Relaxed structures from a DFT study of a Si dangling bond (backed by three Si, a model of the Pb1 centre) near the interface of Si4O5N2 on Si(001)

They can include metastable forms and reference structures, such as a clean host or a free molecule. Learned potentials proposed many of the starting structures, and made any amorphous part.

A periodic cell (H11N44O108Si308, net moment 1 μB), relaxed in HSE06:
471
Lattice="11.5491 11.5491 0 -11.5491 11.5491 0 -0.5436 -0.5228 28.8671" pbc="T T T"
O -0.609 7.312 0.159
O -0.634 18.831 0.161
O -11.16 11.349 0.332
O -8.25 11.315 0.35
O 3.3 11.322 0.346
O 0.387 11.363 0.322
Si -1.253 11.425 0.522
Si 10.297 11.417 0.524
Si -2.246 3.833 0.576
O 5.103 6.023 0.599
Si -6.609 11.248 0.637
Si 4.942 11.251 0.634
Si -2.248 15.381 0.574
O 5.149 17.579 0.615
Si 2.193 3.55 0.665
Si -6.976 7.538 0.679
Si 4.533 7.535 0.652
Si 2.196 15.111 0.664
Si -6.37 14.838 0.834
Si 5.182 14.839 0.832
Si -2.055 7.455 1.001
Si -2.073 18.995 1
Si 2.274 19.13 1.043
Si 2.245 7.544 1.067
Si -9.707 11.345 1.142
Si 1.84 11.35 1.133
O 5.532 8.07 1.826
Si -1.985 13.339 1.833
Si 9.565 13.336 1.831
O -5.994 8.074 1.861
Si -1.995 9.581 1.976
Si 9.553 9.572 1.974
Si -6.097 16.794 2.041
Si 1.796 17.068 2.045
Si 1.787 5.495 2.061
Si -6.067 13.009 2.141
Si 5.482 13.01 2.139
Si 5.467 16.786 2.053
Si -2.164 5.519 2.224
Si -9.707 13.371 2.248
Si 1.842 13.375 2.244
Si -2.17 17.064 2.228
Si -6.017 9.664 2.303
Si 5.526 9.653 2.287
Si 1.797 9.407 2.37
Si 1.814 20.966 2.398
Si -3.969 13.268 3.271
Si 7.581 13.267 3.269
Si -0.192 1.856 3.425
Si -0.154 5.549 3.447
Si -4.153 5.602 3.42
Si -3.934 9.649 3.399
Si 7.608 9.641 3.391
Si -0.19 13.408 3.424
Si -0.15 17.104 3.438
Si -4.164 17.15 3.413
Si 3.647 5.561 3.522
Si -0.214 9.453 3.528
Si 3.649 17.107 3.522
Si -0.214 20.999 3.529
Si -7.848 13.271 3.643
Si 3.7 13.271 3.64
Si 3.678 9.556 3.732
Si -7.862 9.563 3.753
Si -4.05 7.606 4.711
Si 7.494 7.602 4.708
Si -4.056 15.198 4.737
Si 7.499 15.196 4.739
Si -0.195 7.494 4.822
Si -0.184 11.447 4.791
Si 11.362 11.445 4.793
Si -3.967 11.482 4.825
Si 7.578 11.476 4.817
Si -0.196 19.042 4.822
Si -0.174 3.695 4.876
Si 3.69 7.513 4.88
Si -7.845 15.23 4.928
Si 3.699 15.231 4.926
Si -0.172 15.25 4.87
Si 3.697 19.06 4.885
Si 3.638 11.439 5.049
Si -7.908 11.446 5.062
Si -2.144 7.529 6.142
Si -2.147 19.076 6.14
Si -2.139 3.694 6.172
Si 1.748 3.68 6.243
Si 1.732 7.531 6.194
Si -5.909 7.553 6.19
Si 5.635 7.554 6.186
Si -5.891 11.424 6.227
Si -2.073 11.441 6.196
Si 5.654 11.42 6.219
Si 9.472 11.438 6.193
Si -5.902 15.217 6.225
Si -2.139 15.247 6.165
Si 1.746 15.23 6.243
Si 5.646 15.219 6.22
Si 1.733 19.08 6.194
Si -9.883 11.433 6.26
Si 1.669 11.432 6.257
Si -2.131 5.626 7.545
Si -2.105 9.477 7.512
Si 1.708 9.474 7.538
Si 9.442 9.475 7.51
Si -2.132 17.175 7.543
Si 1.709 21.022 7.539
Si 1.723 1.778 7.618
Si -5.901 5.624 7.556
Si 1.745 5.626 7.583
Si -5.93 9.48 7.556
Si 5.617 9.479 7.553
Si -5.922 13.312 7.6
Si -2.097 13.34 7.573
Si 1.724 13.326 7.615
Si 5.624 13.311 7.592
Si 9.45 13.335 7.575
Si -5.903 17.175 7.555
Si 1.745 17.175 7.583
Si -0.196 5.631 8.927
Si 3.698 5.632 8.917
Si -7.9 9.495 8.871
Si -4.01 9.489 8.911
Si -0.192 9.486 8.903
Si 3.649 9.495 8.87
Si 7.538 9.488 8.909
Si -7.87 13.3 8.923
Si -4.012 13.305 8.947
Si 3.68 13.301 8.92
Si 7.533 13.304 8.944
Si -4.017 17.179 8.949
Si -0.196 17.18 8.926
Si 3.699 17.181 8.917
Si -0.193 21.034 8.902
Si -0.188 1.777 8.959
Si -4.016 5.629 8.95
Si -0.186 13.328 8.958
Si -0.175 -0.163 10.311
Si -4.027 3.68 10.273
Si -0.175 3.695 10.293
Si -7.889 7.597 10.253
Si -4.017 7.582 10.28
Si -0.174 7.588 10.27
Si 3.66 7.597 10.252
Si 7.531 7.582 10.279
Si -7.889 11.38 10.285
Si -4.024 11.387 10.322
Si -0.175 11.388 10.311
Si 3.66 11.38 10.283
Si 7.524 11.387 10.321
Si -7.864 15.225 10.26
Si -4.027 15.231 10.274
Si -0.174 15.245 10.292
Si 3.686 15.225 10.259
Si -0.175 19.137 10.27
Si -2.111 3.645 11.612
Si 1.771 3.659 11.632
Si -2.086 7.609 11.625
Si 1.747 7.561 11.65
Si -5.966 7.663 11.606
Si 5.582 7.663 11.605
Si -5.95 15.233 11.624
Si -2.111 15.195 11.612
Si 1.772 15.209 11.632
Si 5.599 15.233 11.624
Si 1.747 19.111 11.65
Si -2.087 19.159 11.625
Si -9.786 11.378 11.684
Si -5.983 11.389 11.662
Si -2.092 11.394 11.682
Si 1.763 11.379 11.683
Si 5.566 11.389 11.661
Si 9.456 11.394 11.681
Si -2.065 5.615 12.834
Si -6.01 5.695 12.837
Si 5.539 5.695 12.837
Si -2.064 17.165 12.834
Si 1.758 5.59 12.956
Si -5.984 13.309 13.013
Si 5.566 13.31 13.013
Si 1.758 17.139 12.956
Si -2.104 1.763 13.051
Si 1.747 1.757 13.054
Si -9.747 9.462 13.076
Si -5.932 9.524 13.11
Si -2.1 9.495 13.074
Si 1.802 9.463 13.076
Si 5.616 9.524 13.109
Si 9.448 9.495 13.073
Si -2.104 13.313 13.051
Si 1.747 13.307 13.054
Si -4.032 5.777 14.027
Si -4.032 17.326 14.026
Si -0.211 5.442 14.241
Si -0.21 16.992 14.241
Si 3.698 5.674 14.297
Si 3.698 17.224 14.298
Si -0.182 1.712 14.434
Si -0.152 9.42 14.395
Si -4.066 13.277 14.375
Si -0.183 13.262 14.434
Si 7.483 13.278 14.375
Si -7.875 13.363 14.429
Si 3.674 13.364 14.429
Si -0.152 20.97 14.395
Si -7.836 9.459 14.522
Si 3.712 9.459 14.521
Si -3.993 9.626 14.512
Si 7.556 9.627 14.511
Si -4.219 3.866 15.275
Si -4.219 15.415 15.274
Si -0.123 7.363 15.524
Si -0.122 18.913 15.525
Si -4.015 7.542 15.577
Si 7.533 7.543 15.575
Si 3.607 3.812 15.735
Si 3.607 15.361 15.735
Si -0.266 3.619 15.825
Si -11.735 11.317 15.802
Si -0.186 11.317 15.802
Si -7.818 11.451 15.809
Si 3.731 11.452 15.808
Si -0.267 15.169 15.825
Si -7.806 7.469 15.863
Si 3.742 7.469 15.861
Si -3.932 11.539 16.052
Si 7.618 11.54 16.052
Si -2.484 3.863 16.741
Si -2.485 15.413 16.741
Si -2.063 7.077 16.768
Si -5.929 15.995 16.783
Si 5.621 15.995 16.784
Si -2.064 18.628 16.767
Si -5.76 6.795 16.941
Si 5.788 6.796 16.938
Si 1.694 6.876 16.915
Si 1.694 18.426 16.916
Si -9.804 11.741 17.014
Si 1.745 11.742 17.012
H -9.824 13.24 17.005
H 1.725 13.242 17.002
Si 1.701 4.373 17.053
Si 1.7 15.923 17.053
Si -5.977 11.514 17.308
Si 5.572 11.516 17.307
N -2.258 5.427 17.415
N -2.26 16.978 17.413
Si -1.873 11.512 17.468
Si 9.677 11.513 17.469
O -3.256 2.756 17.757
O -3.256 14.306 17.758
O 1.392 7.835 18.221
O -6.194 10.121 18.207
O 5.355 10.122 18.205
O 1.392 19.385 18.222
O -5.513 15.498 18.327
O 6.037 15.499 18.327
N -1.791 7.636 18.403
O -2.083 10.232 18.443
O 9.465 10.234 18.444
N -5.908 12.898 18.421
N 5.641 12.899 18.421
N -1.793 19.187 18.403
O -1.309 1.114 18.53
O 1.979 3.713 18.54
O -5.248 6.974 18.496
O 6.297 6.978 18.492
O -1.311 12.661 18.531
O 1.977 15.263 18.539
Si -4.653 14.147 18.592
Si 6.896 14.147 18.592
Si -1.852 6.014 18.948
Si -1.856 17.565 18.947
Si 1.843 11.504 19.349
Si -2.165 8.942 19.412
Si -9.706 11.503 19.352
Si -2.167 20.492 19.412
O -0.423 5.458 19.466
Si 4.425 9.951 19.548
O -0.426 17.008 19.463
O -8.131 8.675 19.565
O 3.419 8.676 19.561
Si -7.123 9.949 19.551
N -7.992 11.453 19.608
N 3.557 11.455 19.606
Si 1.814 8.376 19.677
Si 1.813 19.925 19.679
Si -7.013 12.876 19.787
Si 4.535 12.878 19.786
N 1.044 1.493 19.94
Si -4.406 7.07 19.881
N 1.043 13.042 19.938
Si -4.411 18.622 19.878
Si -0.68 1.32 20.032
Si 1.92 3.046 20.02
N -3.749 8.674 20.014
N 7.798 8.675 20.013
N -10.358 9.993 20.041
N 1.191 9.993 20.038
Si -0.681 12.867 20.032
Si 1.917 14.595 20.019
N -3.06 5.937 20.132
O -4.147 13.86 20.092
O 7.403 13.86 20.091
N -3.067 17.486 20.127
N -8.071 14.076 20.567
N 3.476 14.077 20.565
O 1.36 7.11 20.672
O -1.169 9.03 20.741
O 1.355 18.658 20.672
O -1.171 20.581 20.742
Si 0.446 5.714 20.816
O -6.137 9.713 20.808
O 5.409 9.716 20.806
O -3.995 11.248 20.826
O 7.553 11.249 20.83
Si 0.44 17.262 20.815
O -1.401 2.486 20.902
H -5.407 6.845 20.928
H 6.135 6.848 20.922
O -0.931 11.538 20.904
O 10.617 11.54 20.903
O -1.402 14.033 20.902
O 1.326 4.307 20.96
O 1.318 15.853 20.959
Si -4.536 9.745 21.074
Si 7.01 9.746 21.074
Si -0.092 10.19 21.17
Si -4.507 12.739 21.228
Si 7.043 12.741 21.228
Si -0.094 21.741 21.171
N -6.186 12.718 21.333
N 5.363 12.721 21.332
Si -2.527 5.657 21.737
Si -2.539 17.204 21.733
N -0.791 5.889 22.037
N -0.803 17.437 22.03
H -8.648 12.069 22.081
H 2.902 12.071 22.081
Si -7.673 13.162 22.067
Si 3.876 13.164 22.067
O -2.9 4.162 22.22
O -2.908 15.708 22.214
Si -2.295 2.671 22.266
Si -2.298 14.219 22.264
O -3.567 13.218 22.449
O 7.982 13.222 22.449
O -3.457 6.69 22.568
O -4.242 9.262 22.604
O 7.297 9.259 22.603
O -3.473 18.236 22.562
O -11.003 10.368 22.663
O 0.55 10.364 22.661
Si -4.327 7.814 23.324
Si 7.208 7.81 23.321
O -5.913 7.428 23.379
O 5.621 7.428 23.378
O -1.391 2.434 23.573
O -7.595 13.592 23.639
O 3.955 13.591 23.639
O -1.392 13.987 23.572
H 1.344 4.863 23.725
Si -0.59 6.186 23.728
H 1.246 16.287 23.73
Si -0.598 17.72 23.722
O -0.776 7.769 24.072
O -0.757 19.3 24.086
Si -10.542 10.889 24.156
Si 1.008 10.886 24.154
N 0.861 5.506 24.337
O -8.318 8.083 24.349
N 0.846 17.011 24.311
H -4.468 4.383 24.356
O 3.213 8.068 24.367
O -9.042 11.497 24.364
O 2.506 11.498 24.364
H -4.478 15.925 24.358
O -1.9 5.552 24.463
O -1.917 17.096 24.45
O 0.044 0.544 24.62
O 0.04 12.089 24.612
Si -6.838 7.511 24.704
Si 4.701 7.508 24.708
Si -1.065 1.661 24.949
N -3.725 7.755 24.928
Si -7.968 12.596 24.912
Si 3.584 12.593 24.911
Si -1.066 13.208 24.945
N -3.736 19.3 24.923
N 0.878 9.482 25.123
N 0.883 21.032 25.122
N -4.43 4.957 25.185
N -4.44 16.503 25.184
Si -3.162 6.099 25.322
Si -0.647 8.764 25.349
Si -3.172 17.645 25.317
O -6.932 6.03 25.391
O 4.61 6.026 25.392
O -6.647 11.816 25.429
O 4.908 11.813 25.425
Si -0.639 20.305 25.358
Si -9.354 8.494 25.548
O -1.767 9.915 25.47
O 9.787 9.906 25.469
Si 2.19 8.5 25.57
O -2.339 12.467 25.617
O 9.216 12.462 25.622
N -6.176 8.62 25.84
N 5.367 8.622 25.837
O -0.544 2.775 25.986
Si 1.353 5.566 25.992
Si -4.496 8.836 26.048
Si 7.048 8.835 26.044
N -4.285 10.558 26.043
N 7.268 10.556 26.041
O -0.536 14.315 25.985
Si 1.34 17.092 25.963
O -8.51 13.517 26.125
O 3.048 13.512 26.129
Si -5.802 5.151 26.185
Si -5.81 16.695 26.186
O 1.803 18.618 26.214
O 1.82 7.087 26.286
Si -2.657 11.02 26.269
Si 8.898 11.013 26.269
O 2.477 4.477 26.401
O 2.472 16.017 26.39
O -0.647 7.91 26.715
O -8.597 9.363 26.667
O 2.954 9.402 26.656
Si -5.634 11.467 26.664
Si 5.92 11.469 26.661
O -0.65 19.458 26.729
N -6.452 15.227 26.811
N 5.101 15.233 26.809
N -2.669 6.172 26.945
N -2.677 17.721 26.938
N 0.003 5.253 27.017
Si -8.147 14.843 27.019
Si 3.405 14.845 27.015
N -0.004 16.795 27.005
Si -7.104 9.098 27.19
Si 4.44 9.109 27.184
O -5.086 12.846 27.313
O 6.466 12.85 27.308
Si -0.401 3.612 27.353
O -5.237 6.033 27.437
Si -1.08 6.517 27.425
Si -0.403 15.156 27.351
O -5.248 17.578 27.439
Si -1.087 18.058 27.425
O -4.095 8.385 27.56
O 7.447 8.381 27.557
N -6.464 10.538 27.893
N 5.091 10.542 27.893
O -2.337 11.023 27.862
O 9.219 11.013 27.861
Si -5.483 14.299 27.944
Si 6.07 14.302 27.941
Si -3.916 18.349 27.949
Si -3.907 6.804 27.952
O 0.707 2.838 28.223
O -7.181 7.897 28.25
O 4.338 7.901 28.232
O 0.707 14.39 28.226
O -1.675 3.591 28.313
O -1.68 15.129 28.306
O -4.125 3.423 28.509
O -4.13 14.972 28.511
H 1.215 18.837 28.551
N -8.369 14.533 28.731
N 3.183 14.546 28.73

A periodic cell (H11N44O108Si308, charge -1), relaxed in HSE06:
471
Lattice="11.5491 11.5491 0 -11.5491 11.5491 0 -0.5436 -0.5228 28.8671" pbc="T T T"
O -0.675 7.278 0.164
O -0.638 18.831 0.165
O -11.159 11.354 0.339
O 0.388 11.359 0.335
O -8.249 11.317 0.352
O 3.303 11.335 0.354
Si -1.248 11.41 0.526
Si 10.298 11.419 0.531
Si -2.251 3.834 0.576
O 5.093 6.043 0.614
Si 4.939 11.238 0.644
Si -6.608 11.255 0.64
Si -2.254 15.376 0.579
O 5.154 17.579 0.619
Si 2.191 3.62 0.689
Si -6.975 7.537 0.684
Si 4.458 7.547 0.694
Si 2.139 7.581 0.722
Si 2.191 15.094 0.671
Si 5.176 14.831 0.837
Si -6.375 14.86 0.838
Si -2.104 7.442 1.009
Si -2.078 18.993 1.007
Si -9.705 11.364 1.15
Si 2.275 19.128 1.052
Si 1.843 11.302 1.155
Si -1.985 13.332 1.833
Si 9.566 13.34 1.836
O -5.99 8.079 1.861
O 5.5 8.054 1.874
Si 1.843 5.626 2.01
Si -1.986 9.568 1.982
Si 9.551 9.572 1.979
Si -6.109 16.818 2.045
Si 1.796 17.062 2.049
Si -6.069 13.022 2.138
Si 5.482 13.003 2.145
Si 5.47 16.78 2.055
Si 1.846 1.849 2.241
Si -2.153 5.511 2.237
Si 1.843 13.351 2.243
Si -2.174 17.061 2.233
Si 1.848 9.298 2.293
Si 5.509 9.638 2.304
Si -6.011 9.668 2.305
Si 1.817 20.975 2.398
Si -3.97 13.269 3.27
Si 7.58 13.267 3.272
Si -0.184 1.861 3.424
Si -4.147 5.593 3.424
Si -0.103 5.562 3.409
Si -3.925 9.65 3.401
Si 7.601 9.64 3.39
Si -0.187 13.403 3.423
Si -0.15 17.102 3.439
Si -4.17 17.151 3.415
Si 3.634 5.567 3.525
Si -0.156 9.438 3.485
Si 3.651 17.105 3.524
Si -0.211 21.001 3.53
Si -7.849 13.278 3.644
Si 3.698 13.269 3.644
Si 3.647 9.562 3.731
Si -7.859 9.566 3.754
Si -4.045 7.603 4.709
Si 7.496 7.603 4.709
Si -4.054 15.199 4.738
Si 7.501 15.192 4.745
Si -0.185 7.495 4.802
Si -0.171 11.427 4.768
Si 11.365 11.449 4.791
Si -3.964 11.482 4.825
Si 7.579 11.473 4.818
Si -0.194 19.042 4.822
Si -0.161 3.715 4.855
Si 3.695 7.519 4.875
Si -7.835 15.24 4.928
Si -0.17 15.246 4.868
Si 3.703 15.229 4.926
Si 3.701 19.061 4.884
Si 3.64 11.437 5.053
Si -7.904 11.451 5.059
Si -2.13 7.53 6.13
Si -2.145 19.077 6.139
Si -2.124 3.7 6.161
Si 1.754 3.682 6.236
Si 1.737 7.532 6.187
Si -5.903 7.552 6.188
Si 5.634 7.555 6.184
Si -5.888 11.425 6.227
Si -2.059 11.435 6.181
Si 5.655 11.422 6.22
Si 9.475 11.44 6.191
Si -5.899 15.213 6.228
Si -2.136 15.245 6.164
Si 1.748 15.23 6.243
Si 5.648 15.217 6.223
Si 1.736 19.08 6.192
Si -9.88 11.435 6.258
Si 1.669 11.433 6.253
Si -2.124 5.629 7.537
Si -2.1 9.475 7.504
Si 1.71 9.473 7.533
Si 9.445 9.477 7.509
Si -2.129 17.174 7.542
Si 1.712 21.023 7.536
Si 1.725 1.782 7.614
Si -5.898 5.624 7.555
Si 1.747 5.628 7.577
Si -5.927 9.479 7.553
Si 5.62 9.479 7.552
Si -5.915 13.311 7.602
Si -2.09 13.333 7.566
Si 1.725 13.325 7.614
Si 5.629 13.309 7.595
Si 9.457 13.341 7.569
Si -5.899 17.175 7.552
Si 1.747 17.175 7.582
Si -4.009 5.63 8.946
Si -0.191 5.632 8.923
Si 3.7 5.633 8.913
Si -7.897 9.495 8.869
Si -4.004 9.489 8.906
Si -0.189 9.487 8.899
Si 3.65 9.496 8.866
Si 7.54 9.49 8.909
Si -7.867 13.301 8.92
Si -4.004 13.3 8.944
Si 3.681 13.299 8.919
Si 7.54 13.308 8.942
Si -4.015 17.179 8.948
Si -0.194 17.181 8.925
Si 3.701 17.181 8.916
Si -0.19 21.035 8.901
Si -0.184 1.778 8.957
Si -0.184 13.328 8.957
Si 3.662 7.598 10.249
Si -0.173 -0.161 10.309
Si -4.022 3.682 10.271
Si -0.172 3.697 10.29
Si -7.887 7.597 10.251
Si -4.013 7.582 10.276
Si -0.172 7.589 10.267
Si 7.535 7.583 10.278
Si -7.886 11.381 10.282
Si -4.018 11.385 10.321
Si -0.173 11.387 10.309
Si 3.662 11.379 10.281
Si 7.528 11.389 10.318
Si -7.861 15.227 10.257
Si -4.022 15.229 10.27
Si -0.172 15.245 10.291
Si 3.688 15.224 10.257
Si -0.172 19.138 10.269
Si -2.108 3.646 11.611
Si 1.774 3.661 11.629
Si -2.083 7.61 11.623
Si 1.749 7.563 11.647
Si -5.963 7.663 11.603
Si 5.585 7.663 11.603
Si -5.946 15.233 11.62
Si -2.108 15.195 11.612
Si 1.774 15.209 11.63
Si 5.602 15.234 11.621
Si 1.749 19.111 11.649
Si -2.084 19.159 11.624
Si -9.784 11.379 11.682
Si -5.98 11.389 11.658
Si -2.088 11.394 11.682
Si 1.765 11.379 11.682
Si 5.569 11.39 11.658
Si 9.459 11.395 11.68
Si -2.062 5.617 12.832
Si -6.007 5.696 12.835
Si 5.542 5.695 12.834
Si -2.062 17.166 12.833
Si -2.102 1.764 13.05
Si 1.76 5.591 12.954
Si -5.981 13.31 13.011
Si -2.102 13.313 13.05
Si 5.568 13.31 13.011
Si 1.76 17.139 12.955
Si 1.749 1.758 13.052
Si -9.746 9.463 13.075
Si -5.93 9.525 13.107
Si -2.097 9.495 13.073
Si 1.804 9.463 13.075
Si 5.619 9.525 13.107
Si 9.451 9.496 13.073
Si 1.749 13.306 13.053
Si -4.029 5.777 14.025
Si -4.03 17.326 14.025
Si -0.208 5.444 14.24
Si -0.209 16.992 14.241
Si 3.7 5.675 14.295
Si 3.7 17.223 14.296
Si -0.181 1.714 14.432
Si -0.149 9.421 14.396
Si -4.065 13.278 14.374
Si -0.181 13.262 14.433
Si 7.484 13.278 14.374
Si -7.873 13.364 14.426
Si 3.676 13.364 14.428
Si -0.15 20.971 14.396
Si -7.835 9.459 14.52
Si 3.714 9.46 14.52
Si -3.991 9.627 14.51
Si 7.558 9.627 14.511
Si -4.218 3.866 15.273
Si -4.218 15.415 15.273
Si -0.12 7.364 15.525
Si -0.121 18.913 15.525
Si -4.013 7.543 15.574
Si -4.014 19.092 15.575
Si 3.608 3.813 15.732
Si 3.608 15.361 15.734
Si -0.265 3.62 15.823
Si -11.735 11.32 15.803
Si -0.185 11.318 15.803
Si -7.817 11.452 15.807
Si 3.732 11.452 15.808
Si -0.266 15.168 15.824
Si -7.805 7.469 15.861
Si 3.744 7.469 15.86
Si -3.931 11.54 16.052
Si 7.618 11.541 16.052
Si -2.484 3.865 16.74
Si -2.485 15.412 16.741
Si -2.061 7.078 16.767
Si -5.929 15.996 16.781
Si 5.622 15.996 16.782
Si -2.063 18.626 16.767
Si -5.759 6.797 16.936
Si 5.789 6.797 16.937
Si 1.696 6.877 16.916
Si 1.696 18.424 16.914
Si -9.803 11.743 17.013
Si 1.746 11.742 17.014
H -9.82 13.242 17.003
H 1.727 13.241 17.007
Si 1.702 4.373 17.053
Si 1.702 15.922 17.053
Si -5.978 11.515 17.307
Si 5.571 11.516 17.308
N -2.258 5.429 17.413
N -2.259 16.976 17.414
Si -1.872 11.514 17.47
Si 9.676 11.514 17.47
O -3.256 2.758 17.758
O -3.257 14.306 17.758
O 1.395 7.837 18.221
O -6.196 10.121 18.204
O 5.354 10.123 18.207
O 1.393 19.381 18.222
O -5.514 15.499 18.326
O 6.037 15.499 18.327
N -1.791 7.638 18.403
O -2.081 10.234 18.444
O 9.467 10.233 18.444
N -5.91 12.899 18.422
N 5.64 12.9 18.421
N -1.793 19.186 18.403
O -1.313 1.112 18.536
O 1.98 3.71 18.538
O -5.248 6.978 18.491
O 6.297 6.978 18.492
O -1.312 12.663 18.533
O 1.978 15.263 18.541
Si -4.656 14.148 18.592
Si 6.896 14.148 18.592
Si -1.854 6.015 18.947
Si -1.857 17.564 18.948
Si -9.707 11.502 19.349
Si -2.165 8.943 19.412
Si 1.842 11.503 19.352
Si -2.167 20.491 19.411
O -0.424 5.459 19.464
Si -7.125 9.95 19.548
O -0.428 17.008 19.466
O -8.132 8.674 19.563
O 3.419 8.677 19.565
Si 4.425 9.951 19.551
N -7.994 11.453 19.606
N 3.556 11.455 19.608
Si 1.813 8.376 19.679
Si 1.812 19.923 19.678
Si -7.016 12.877 19.787
Si 4.534 12.879 19.787
N 1.042 1.492 19.939
Si -4.408 7.072 19.878
N 1.042 13.042 19.94
Si -4.411 18.622 19.879
Si -0.682 1.317 20.037
Si 1.917 3.045 20.02
N -3.75 8.675 20.011
N 7.798 8.676 20.012
N -10.36 9.991 20.036
N 1.191 9.993 20.041
Si -0.682 12.867 20.035
Si 1.917 14.595 20.021
N -3.065 5.937 20.126
O -4.15 13.862 20.092
O 7.403 13.86 20.091
N -3.068 17.487 20.128
N -8.075 14.075 20.568
N 3.475 14.077 20.567
O 1.357 7.109 20.672
O -1.17 9.031 20.742
O 1.354 18.658 20.673
O -1.171 20.578 20.741
Si 0.44 5.714 20.818
O -6.139 9.715 20.804
O 5.411 9.717 20.807
O -3.997 11.25 20.822
O 7.554 11.25 20.827
Si 0.438 17.262 20.819
O -1.401 2.482 20.909
H -5.415 6.849 20.919
H 6.134 6.85 20.922
O -0.932 11.537 20.904
O 10.619 11.536 20.907
O -1.404 14.033 20.906
O 1.317 4.303 20.958
O 1.317 15.853 20.96
Si -4.538 9.747 21.072
Si 7.012 9.746 21.075
Si -0.092 10.191 21.175
Si -4.509 12.74 21.227
Si 7.042 12.742 21.229
Si -0.092 21.736 21.171
N -6.188 12.719 21.333
N 5.363 12.722 21.332
Si -2.536 5.659 21.735
Si -2.54 17.207 21.736
N -0.802 5.891 22.031
N -0.804 17.437 22.034
H -8.649 12.066 22.08
H 2.903 12.069 22.081
Si -7.675 13.16 22.07
Si 3.876 13.163 22.07
O -2.91 4.161 22.211
O -2.912 15.709 22.212
Si -2.298 2.674 22.271
Si -2.301 14.222 22.268
O -3.569 13.219 22.448
O 7.98 13.221 22.45
O -3.475 6.697 22.551
O -4.249 9.266 22.601
O 7.304 9.263 22.603
O -3.473 18.243 22.559
O -10.995 10.355 22.659
O 0.549 10.366 22.664
Si -4.338 7.816 23.321
Si 7.211 7.815 23.328
O -5.926 7.436 23.373
O 5.626 7.437 23.382
O -1.398 2.443 23.581
O -7.599 13.587 23.64
O 3.953 13.591 23.64
O -1.399 13.99 23.578
Si -0.597 6.173 23.727
H 1.226 16.272 23.744
Si -0.603 17.721 23.728
H 1.206 4.697 23.75
O -0.748 7.753 24.089
O -0.759 19.302 24.087
Si -10.544 10.884 24.155
Si 1.006 10.89 24.16
H -4.476 4.379 24.348
N 0.842 5.454 24.31
O -8.327 8.086 24.349
N 0.841 17.01 24.316
O -1.927 5.553 24.437
O 3.227 8.099 24.355
O -9.046 11.497 24.364
O 2.506 11.5 24.362
H -4.487 15.934 24.352
O -1.924 17.098 24.451
O 0.033 0.537 24.596
O 0.041 12.099 24.607
Si -6.847 7.512 24.702
Si 4.702 7.518 24.712
N -3.736 7.755 24.921
Si -7.971 12.593 24.918
Si 3.583 12.593 24.916
N -3.73 19.304 24.927
Si -1.065 1.657 24.952
Si -1.07 13.209 24.951
N 0.88 9.492 25.132
N 0.877 21.032 25.126
N -4.444 4.957 25.174
N -4.449 16.508 25.181
Si -3.174 6.098 25.32
Si -3.179 17.645 25.324
O -6.945 6.027 25.378
O 4.603 6.033 25.388
Si -0.64 8.76 25.364
O -6.648 11.81 25.426
O 4.907 11.817 25.426
Si -0.645 20.305 25.363
O -1.766 9.911 25.461
O 9.783 9.908 25.472
Si -9.359 8.494 25.553
Si 2.192 8.499 25.562
O -2.339 12.461 25.62
O 9.212 12.461 25.621
N -6.184 8.62 25.838
N 5.37 8.619 25.85
O -0.52 2.751 25.992
Si 1.33 5.543 25.97
Si -4.503 8.835 26.045
N -4.286 10.557 26.042
N 7.265 10.556 26.047
O -0.544 14.318 25.989
Si 1.335 17.091 25.97
Si 7.048 8.835 26.052
O -8.51 13.511 26.131
O 3.039 13.514 26.127
Si -5.816 5.146 26.176
O 1.785 7.071 26.196
Si -5.821 16.699 26.186
O 1.799 18.617 26.216
Si -2.654 11.012 26.271
Si 8.894 11.014 26.275
O 2.459 4.463 26.387
O 2.467 16.016 26.394
O -0.665 7.918 26.733
O -8.601 9.363 26.669
O 2.955 9.357 26.681
Si -5.636 11.467 26.666
Si 5.913 11.466 26.67
O -0.655 19.455 26.73
N -6.46 15.229 26.807
N 5.092 15.23 26.808
N -2.679 6.174 26.937
N -2.682 17.715 26.944
N -0.028 5.243 26.988
Si -8.157 14.846 27.026
Si 3.398 14.842 27.022
N -0.008 16.794 27.01
Si -7.107 9.097 27.194
Si 4.448 9.088 27.215
O -5.095 12.849 27.311
O 6.465 12.853 27.306
Si -0.408 3.608 27.355
O -5.255 6.035 27.421
Si -1.086 6.516 27.435
Si -0.406 15.155 27.359
O -5.249 17.577 27.434
Si -1.094 18.056 27.431
O -4.104 8.382 27.556
O 7.459 8.381 27.56
Si -3.922 6.798 27.946
N -6.466 10.537 27.893
N 5.086 10.544 27.897
O -2.332 11.012 27.861
O 9.221 11.015 27.865
Si -5.491 14.304 27.946
Si 6.061 14.301 27.946
Si -3.924 18.348 27.956
O 0.701 2.868 28.248
O 0.705 14.387 28.226
O -1.703 3.562 28.284
O -7.187 7.895 28.251
O 4.41 7.913 28.29
O -1.68 15.132 28.316
O -4.145 3.431 28.527
O -4.129 14.966 28.505
H 1.217 18.832 28.559
N -8.375 14.546 28.735
N 3.178 14.541 28.734
